Relaxed structures: Fm-3m BaF2(111) on Fm-3m SnTe(111)

2 cells of BaF2(111) on 2 of SnTe(111), with [10-1] along [1-10]; the film is strained by +3.0% and +3.0% in the plane and −2.4% along its normal. The learned potential PET-MAD placed the film on the substrate, for up to three pairs of terminations. DFT then relaxed up to 6 Å on each side of the interface, with the rest of the substrate held and the rest of the film rigid, and the same atoms of each slab alone.

The interface (12 Ba, 24 F, 14 Sn and 14 Te atoms), relaxed in r2SCAN+rVV10:
64
Lattice="-2.2405 3.8807 0 -6.7216 -3.8807 0 0 0 60.48" pbc="T T F"
Sn -4.539 2.552 7.335
Te -2.269 1.279 8.806
Te -4.44 -2.551 8.866
Sn -4.535 -0.024 10.554
Sn -2.271 3.855 10.861
Te -6.744 -1.305 12.524
Te -2.204 -1.267 12.591
Sn -4.481 -2.587 14.397
Sn -2.24 1.294 14.397
Te -4.481 0 16.226
Te 0 0 16.226
Sn -6.722 -1.294 18.056
Sn -2.24 -1.294 18.056
Te -4.481 -2.587 19.885
Te -2.24 1.294 19.885
Sn -4.481 0 21.715
Sn 0 0 21.715
Te -6.722 -1.294 23.544
Te -2.24 -1.294 23.544
Sn -4.481 -2.587 25.373
Sn -2.24 1.294 25.373
Te -4.514 -0.002 27.201
Te -0.039 -0.003 27.206
Sn -6.68 -1.307 28.855
Sn -2.199 -1.267 29.203
Te -4.58 -2.595 30.868
Te -2.268 1.298 30.929
Sn -4.459 0.001 32.267
F -2.615 -1.075 34.135
F -7.033 -1.079 34.443
Ba -2.552 1.556 35.01
Ba -4.828 -2.41 35.054
F -4.769 0.245 35.885
F -0.387 0.205 35.868
F -2.584 1.538 37.642
F -4.835 -2.361 37.652
Ba -4.827 0.237 38.493
Ba -0.36 0.237 38.497
F -7.077 -1.054 39.332
F -2.596 -1.054 39.332
F -4.84 0.238 41.137
F -0.359 0.238 41.137
Ba -7.079 -1.054 41.97
Ba -2.598 -1.054 41.97
F -4.837 -2.348 42.801
F -2.596 1.533 42.801
F -7.081 -1.056 44.606
F -2.599 -1.056 44.606
Ba -4.839 -2.348 45.439
Ba -2.598 1.533 45.439
F -4.837 0.239 46.27
F -0.355 0.239 46.27
F -4.84 -2.349 48.075
F -2.599 1.532 48.075
Ba -4.835 0.245 48.923
Ba -0.354 0.245 48.923
F -7.079 -1.054 49.773
F -2.598 -1.054 49.773
F -4.836 0.236 51.54
F -0.355 0.236 51.54
Ba -7.073 -1.055 52.383
Ba -2.592 -1.055 52.383
F -4.835 -2.351 53.116
F -2.595 1.53 53.116

The slab of Fm-3m SnTe(111) alone (14 Sn and 14 Te atoms), relaxed in r2SCAN+rVV10:
28
Lattice="-2.2405 3.8807 0 -6.7216 -3.8807 0 0 0 38.4" pbc="T T F"
Sn -4.539 2.552 6.647
Te -2.269 1.279 8.118
Te -4.44 -2.551 8.178
Sn -4.535 -0.024 9.867
Sn -2.271 3.855 10.174
Te -6.744 -1.305 11.836
Te -2.204 -1.267 11.903
Sn -4.481 -2.587 13.709
Sn -2.24 1.294 13.709
Te -4.481 0 15.538
Te 0 0 15.538
Sn -6.722 -1.294 17.368
Sn -2.24 -1.294 17.368
Te -4.481 -2.587 19.197
Te -2.24 1.294 19.197
Sn -4.481 0 21.027
Sn 0 0 21.027
Te -6.722 -1.294 22.856
Te -2.24 -1.294 22.856
Sn -4.481 -2.587 24.686
Sn -2.24 1.294 24.686
Te -4.501 -0.01 26.506
Te -0.018 -0.008 26.538
Sn -6.694 -1.278 28.177
Sn -2.2 -1.266 28.516
Te -4.497 -2.591 30.242
Te -2.258 1.287 30.203
Sn -4.422 0.039 31.659

The strained slab of Fm-3m BaF2(111) alone (12 Ba and 24 F atoms), relaxed in r2SCAN+rVV10:
36
Lattice="-2.2405 3.8807 0 -6.7216 -3.8807 0 0 0 32" pbc="T T F"
F -7.142 -1.016 6.589
F -2.662 -1.019 6.594
Ba -4.899 -2.317 7.323
Ba -2.664 1.573 7.321
F -4.901 0.275 8.165
F -0.421 0.274 8.164
F -4.902 -2.308 9.929
F -2.662 1.573 9.93
Ba -4.904 0.28 10.781
Ba -0.424 0.279 10.782
F -7.141 -1.014 11.628
F -2.66 -1.014 11.628
F -4.904 0.278 13.433
F -0.423 0.278 13.433
Ba -7.143 -1.014 14.265
Ba -2.662 -1.014 14.265
F -4.9 -2.308 15.097
F -2.66 1.573 15.097
F -7.144 -1.015 16.902
F -2.663 -1.015 16.902
Ba -4.902 -2.308 17.734
Ba -2.662 1.573 17.734
F -4.9 0.28 18.566
F -0.419 0.28 18.566
F -4.904 -2.309 20.371
F -2.663 1.572 20.371
Ba -4.898 0.286 21.219
Ba -0.417 0.286 21.219
F -7.143 -1.014 22.069
F -2.662 -1.014 22.069
F -4.9 0.277 23.836
F -0.419 0.277 23.836
Ba -7.136 -1.015 24.679
Ba -2.655 -1.015 24.679
F -4.899 -2.311 25.411
F -2.658 1.57 25.411
